Relaxed surfaces of TaCsF6 (R-3)

Miller indices refer to the conventional cell with roughly a = 7.8 Å, c = 8.1 Å. A slab's termination, or an adsorbate's site, needn't be the most stable one. Unless it was free, the lattice is the bulk crystal's, which may come from another functional.

A (11-20) slab (3 Cs, 18 F and 3 Ta atoms), relaxed in r2SCAN:
24
Lattice="5.2868 0 0 -1.1347 6.9723 0 0 0 27.2602" pbc="T T F"
F 0.849 0.866 8.226
F 2.641 6.489 8.642
F -0.378 5.269 9.241
Cs 2.067 3.495 9.738
Ta -1.134 6.97 9.678
F 4.51 1.693 10.124
F 1.517 0.421 10.77
F 3.304 6.177 11.204
F 0.303 4.26 12.118
F 3.167 3.112 12.585
F 0.115 1.765 13.177
Cs 2.643 0 13.63
Ta -0.567 3.486 13.63
F 4.037 5.207 14.083
F 0.985 3.86 14.676
F 3.849 2.712 15.143
F 0.848 0.795 16.056
F 2.635 6.551 16.49
F -0.358 5.279 17.136
Cs 2.085 3.478 17.522
Ta 5.286 0.002 17.582
F 4.53 1.704 18.019
F 1.512 0.483 18.619
F 3.303 6.106 19.034

A (01-12) slab (3 Cs, 18 F and 3 Ta atoms), relaxed in r2SCAN:
24
Lattice="5.2868 0 0 0 7.8676 0 0 0 26.7871" pbc="T T F"
F 4.34 4.399 8.233
F 2.763 2.378 9.167
F 2.095 5.045 9.573
Ta 3.6 3.926 9.897
Cs 0.915 0.001 9.98
F 5.139 2.861 10.329
F 4.498 5.413 10.725
F 2.9 3.483 11.63
F 3.691 0.419 11.654
F 2.142 6.356 12.636
F 1.464 1.035 13.002
Ta 3.017 0 13.394
Cs 0.374 3.934 13.394
F 4.571 6.832 13.785
F 3.893 1.512 14.151
F 2.344 7.448 15.133
F 3.135 4.385 15.157
F 1.537 2.454 16.062
F 0.896 5.006 16.458
Cs 5.12 7.866 16.807
Ta 2.435 3.942 16.89
F 3.939 2.822 17.214
F 3.272 5.49 17.62
F 1.695 3.468 18.555

A (10-14) slab (6 Cs, 36 F and 6 Ta atoms), relaxed in r2SCAN:
48
Lattice="7.8676 0 0 0 9.4788 0 0 0 28.8967" pbc="T T F"
F 3.462 3.865 8.053
F 5.86 4.852 8.949
F 3.629 6.3 9.28
Ta 4.148 4.501 9.681
Cs 4.08 9.231 9.742
F 6.942 0.391 10.078
F 4.568 2.693 10.167
F 1.615 1.174 10.432
F 2.484 4.308 10.612
F 7.484 2.967 10.874
F 4.915 5.029 11.372
Ta 0.037 1.233 11.499
Cs 7.859 5.926 11.47
F 2.816 7.028 12.156
F 0.445 8.969 12.192
F 5.394 7.763 12.284
F 6.329 1.225 12.579
F 3.469 0.037 12.832
F 1.023 1.967 12.959
Cs 3.923 3.041 13.495
Ta 3.925 7.783 13.508
F 6.797 4.052 14.04
F 1.482 4.811 14.177
F 4.388 6.072 14.199
F 7.413 6.571 14.698
F 2.452 7.832 14.72
F 5.004 8.591 14.857
Cs 0.011 0.123 15.402
Ta 0.009 4.86 15.389
F 2.911 1.197 15.937
F 0.465 3.127 16.065
F 5.472 1.939 16.317
F 6.407 4.88 16.613
F 3.489 3.674 16.704
F 1.118 5.615 16.741
Ta 3.896 1.931 17.398
Cs 3.942 6.717 17.427
F 6.886 7.614 17.525
F 4.317 0.198 18.023
F 1.449 8.335 18.284
F 2.319 1.991 18.465
F 7.234 0.472 18.729
F 4.86 2.773 18.819
Cs 7.721 3.412 19.155
Ta 7.653 8.143 19.216
F 0.304 6.343 19.617
F 5.942 7.791 19.948
F 0.472 8.778 20.844

A (14-50) slab (7 Cs, 42 F and 7 Ta atoms), relaxed in r2SCAN with the first 24 atoms held:
56
Lattice="8.115 0 0 2.705 12.0179 0 0 0 28.0252" pbc="T T F"
F 6.995 1.847 12.401
F 1.12 3.391 12.351
Cs 4.058 10.301 12.526
Ta 8.115 10.301 12.526
F 6.995 11.845 12.475
F 9.235 8.757 12.576
F 4.29 5.193 12.701
F 6.53 6.737 12.65
F 9.235 11.117 13.837
F 6.995 9.573 13.888
Cs 1.353 6.009 14.013
Ta 5.41 6.009 14.013
F 4.29 7.553 13.962
F 3.825 2.445 14.137
F 6.53 4.465 14.063
F 1.585 0.901 14.188
F 6.53 6.825 15.324
F 1.585 3.261 15.449
F 4.29 5.281 15.375
F 3.825 0.173 15.55
Ta 2.705 1.717 15.499
Cs 6.763 1.717 15.499
F 3.825 10.171 15.624
F 9.7 8.627 15.675
F 4.094 7.551 8.231
F 1.757 6.1 8.258
Ta 2.909 6.867 9.547
F 9.92 8.409 9.539
F 4.024 5.304 9.628
Cs 6.984 6.88 9.635
F 6.941 1.837 9.739
F 1.164 3.252 9.692
F 1.812 6.128 10.937
F 4.036 7.702 10.866
Ta 8.122 2.563 11.026
F 7.051 4.156 10.983
F 1.112 1.005 11.089
Cs 4.06 2.618 11.079
F 6.975 9.489 11.217
F 9.222 11.033 11.181
F 1.598 0.985 16.844
F 3.845 2.529 16.809
Cs 6.76 9.4 16.946
F 9.708 11.013 16.936
F 3.769 7.862 17.042
Ta 2.698 9.455 16.999
F 9.008 5.89 17.088
F 6.784 4.316 17.159
F 9.656 8.766 18.333
F 3.879 10.181 18.286
Cs 3.836 5.138 18.391
F 6.796 6.714 18.398
F 0.9 3.609 18.487
Ta 7.911 5.151 18.478
F 6.726 4.467 19.794
F 9.063 5.918 19.768

A (10-10) slab (5 Cs, 30 F and 5 Ta atoms), relaxed in r2SCAN with the first 14 atoms held:
40
Lattice="7.8676 0 0 0 8.115 0 0 0 28.415" pbc="T T F"
F 6.361 1.585 12.278
F 4.391 4.29 12.732
F 1.049 1.585 13.07
F 2.885 6.53 13.074
F 7.41 3.825 13.412
F 5.44 6.53 13.866
Cs 3.934 1.353 14.208
Ta 3.934 5.41 14.208
F 2.427 4.29 14.549
F 0.458 6.995 15.004
F 6.819 1.12 15.345
F 4.983 4.29 15.341
F 3.476 6.53 15.683
F 1.506 1.12 16.137
F 4.369 6.769 8.251
F 2.959 0.999 8.542
F 5.46 0.937 9.382
Cs 3.956 3.879 9.743
Ta 3.939 7.954 9.671
F 2.414 6.845 10.032
F 0.482 1.592 10.478
F 6.814 3.827 10.797
F 4.997 6.824 10.816
F 3.472 0.94 11.172
F 1.497 3.841 11.573
Ta 0 2.698 11.93
Cs 0.007 6.788 11.943
Ta 0 0.007 16.485
Cs 7.861 4.032 16.472
F 6.371 6.979 16.842
F 4.396 1.765 17.243
F 2.871 3.996 17.599
F 1.054 6.994 17.618
F 7.385 1.113 17.937
F 5.453 3.975 18.383
Ta 3.928 2.866 18.744
Cs 3.912 6.941 18.672
F 2.408 1.768 19.033
F 4.908 1.706 19.873
F 3.499 4.051 20.164

A (3-2-12) slab (5 Cs, 30 F and 5 Ta atoms), relaxed in r2SCAN:
40
Lattice="7.0641 0 0 0.8492 9.4407 0 0 0 28.8846" pbc="T T F"
F 2.598 6.813 8.23
Ta 2.69 6.876 10.104
F 4.51 7.43 10.083
F 2.12 8.693 10.118
Cs 2.282 2.182 10.195
F 3.355 5.06 10.155
F 0.923 6.177 10.267
F 5.238 0.927 10.357
F 2.805 6.906 12.031
Ta 5.387 0.811 12.247
F 0.138 1.414 12.156
F 6.862 8.459 12.22
F 3.569 0.239 12.334
F 4.782 2.628 12.308
Cs 5.774 5.591 12.284
F 1.679 4.024 12.539
F 5.518 0.793 14.152
F 3.63 4.692 14.326
F 2.494 2.276 14.444
Ta 1.834 4.066 14.442
F 1.173 5.857 14.44
Cs 2.258 8.787 14.442
F 7.102 3.44 14.559
F 5.213 7.34 14.732
F 1.989 4.109 16.346
Cs 4.957 2.542 16.601
F 5.95 5.504 16.576
Ta 5.345 7.322 16.638
F 7.163 7.894 16.55
F 3.53 6.719 16.729
F 4.719 9.115 16.664
F 0.863 1.227 16.853
F 5.494 7.206 18.527
F 2.745 1.956 18.617
F 0.312 3.072 18.729
Cs 1.385 5.951 18.689
F 6.222 0.703 18.802
Ta 0.978 1.257 18.781
F 2.397 8.88 18.767
F 1.07 1.32 20.655

A (12-32) slab (5 Cs, 30 F and 5 Ta atoms), relaxed in r2SCAN:
40
Lattice="7.0641 0 0 -0.8492 9.4407 0 0 0 28.3788" pbc="T T F"
F 1.21 3.289 8.257
F 1.782 0.767 9.166
F 3.66 2.761 9.33
Ta 1.85 2.535 9.859
Cs 1.422 7.271 9.951
F 3.869 9.269 10.347
F 0.084 2.419 10.566
F 1.978 4.319 10.604
F 4.458 6.861 11.242
F -0.717 8.784 11.425
F 2.513 1.856 11.54
Cs 4.919 3.865 12.032
Ta 4.532 8.625 11.999
F 0.339 6.061 12.525
F 2.725 8.426 12.59
F 5.49 0.928 12.749
F 0.843 3.61 13.486
F 2.787 5.512 13.582
F 5.157 7.903 13.654
Cs 1.409 0.654 14.189
Ta 0.984 5.374 14.189
F 3.876 2.846 14.725
F 6.246 5.237 14.796
F 1.126 7.139 14.893
F 4.393 0.38 15.63
F 6.308 2.323 15.788
F 1.63 4.688 15.854
Cs 4.114 6.883 16.346
Ta 4.501 2.124 16.38
F -0.544 8.892 16.838
F 2.686 1.965 16.954
F 4.575 3.887 17.137
F -0.009 6.43 17.775
F 1.885 8.33 17.813
F 5.165 1.479 18.032
Cs 0.547 3.478 18.428
Ta 0.119 8.214 18.52
F 5.374 7.987 19.049
F 1.036 0.541 19.213
F 0.759 7.459 20.122
